Relaxed structures: Au(001) on ZrO2(100) (polar orthorhombic hafnia structure)

The metal film is strained to fit the substrate, and the learned potential PET-MAD placed it. DFT then relaxed the substrate's upper half and the film's two nearest planes, with the rest of the film rigid.

The substrate's slab alone (64 O and 32 Zr atoms), relaxed in r2SCAN+rVV10:
96
Lattice="10.1227 0 0 0 10.1686 0 0 0 29.7604" pbc="T T F"
O 0.03 1.287 5.5
O 5.091 1.287 5.5
O 0.03 6.371 5.5
O 5.091 6.371 5.5
O 2.501 4.002 5.714
O 7.562 4.002 5.714
O 2.501 9.087 5.714
O 7.562 9.087 5.714
Zr 1.214 2.564 6.45
Zr 6.276 2.564 6.45
Zr 1.214 7.648 6.45
Zr 6.276 7.648 6.45
Zr 3.838 0.098 6.616
Zr 8.9 0.098 6.616
Zr 3.838 5.182 6.616
Zr 8.9 5.182 6.616
O 2.753 1.661 7.29
O 7.814 1.661 7.29
O 2.753 6.746 7.29
O 7.814 6.746 7.29
O 0.113 3.856 7.591
O 5.174 3.856 7.591
O 0.113 8.94 7.591
O 5.174 8.94 7.591
O 0.116 1.322 8.09
O 5.177 1.322 8.09
O 0.116 6.406 8.09
O 5.177 6.406 8.09
O 2.794 4.3 8.458
O 7.855 4.3 8.458
O 2.794 9.384 8.458
O 7.855 9.384 8.458
Zr 3.843 2.582 9.055
Zr 8.905 2.582 9.055
Zr 3.843 7.666 9.055
Zr 8.905 7.666 9.055
Zr 1.164 0.035 9.337
Zr 6.225 0.035 9.337
Zr 1.164 5.119 9.337
Zr 6.225 5.119 9.337
O 2.177 1.831 9.902
O 7.238 1.831 9.902
O 2.177 6.916 9.902
O 7.238 6.916 9.902
O 4.868 3.813 10.425
O 9.93 3.813 10.425
O 4.868 8.898 10.425
O 9.93 8.898 10.425
O 4.868 1.271 10.615
O 9.93 1.271 10.615
O 4.868 6.356 10.615
O 9.93 6.356 10.615
O 2.193 4.337 11.105
O 7.254 4.337 11.105
O 2.193 9.421 11.105
O 7.254 9.421 11.105
Zr 1.165 2.571 11.699
Zr 6.226 2.571 11.699
Zr 1.165 7.655 11.699
Zr 6.226 7.655 11.699
Zr 3.84 0.028 11.976
Zr 8.902 0.028 11.976
Zr 3.84 5.112 11.976
Zr 8.902 5.112 11.976
O 2.784 1.733 12.58
O 7.846 1.733 12.58
O 2.784 6.817 12.58
O 7.846 6.817 12.58
O 0.116 3.861 12.944
O 5.177 3.861 12.944
O 0.116 8.946 12.944
O 5.177 8.946 12.944
O 0.109 1.308 13.447
O 5.17 1.308 13.447
O 0.109 6.393 13.447
O 5.17 6.393 13.447
O 2.746 4.185 13.733
O 7.807 4.185 13.733
O 2.746 9.27 13.733
O 7.807 9.27 13.733
Zr 3.837 2.631 14.419
Zr 8.898 2.631 14.419
Zr 3.837 7.715 14.419
Zr 8.898 7.715 14.419
Zr 1.214 0.013 14.579
Zr 6.275 0.013 14.579
Zr 1.214 5.098 14.579
Zr 6.275 5.098 14.579
O 2.502 1.448 15.32
O 7.564 1.448 15.32
O 2.502 6.532 15.32
O 7.564 6.532 15.32
O 0.027 3.823 15.531
O 5.089 3.823 15.531
O 0.027 8.908 15.531
O 5.089 8.908 15.531

The strained film alone (52 Au atoms), relaxed in r2SCAN+rVV10:
52
Lattice="10.1227 0 0 0 10.1686 0 0 0 29.7604" pbc="T T F"
Au 5.755 0.772 17.468
Au 9.648 1.554 17.468
Au 3.419 2.337 17.468
Au 7.312 3.119 17.468
Au 1.083 3.901 17.468
Au 4.976 4.683 17.468
Au 8.869 5.465 17.468
Au 2.64 6.248 17.468
Au 6.533 7.03 17.468
Au 0.304 7.812 17.468
Au 4.197 8.594 17.468
Au 8.091 9.377 17.468
Au 1.861 10.159 17.468
Au 3.809 0.383 19.604
Au 7.702 1.165 19.604
Au 1.473 1.947 19.604
Au 5.366 2.729 19.604
Au 9.259 3.511 19.604
Au 3.03 4.294 19.604
Au 6.923 5.076 19.604
Au 0.694 5.858 19.604
Au 4.587 6.64 19.604
Au 8.481 7.422 19.604
Au 2.251 8.205 19.604
Au 6.145 8.987 19.604
Au 10.038 9.769 19.604
Au 5.759 0.778 21.77
Au 9.653 1.56 21.77
Au 3.423 2.343 21.77
Au 7.316 3.125 21.77
Au 1.087 3.907 21.77
Au 4.981 4.689 21.77
Au 8.874 5.471 21.77
Au 2.645 6.254 21.77
Au 6.538 7.036 21.77
Au 0.309 7.818 21.77
Au 4.202 8.6 21.77
Au 8.095 9.383 21.77
Au 1.866 10.165 21.77
Au 3.813 0.387 23.82
Au 7.706 1.169 23.82
Au 1.477 1.952 23.82
Au 5.37 2.734 23.82
Au 9.263 3.516 23.82
Au 3.034 4.298 23.82
Au 6.927 5.08 23.82
Au 0.698 5.863 23.82
Au 4.591 6.645 23.82
Au 8.485 7.427 23.82
Au 2.255 8.209 23.82
Au 6.149 8.991 23.82
Au 10.042 9.774 23.82
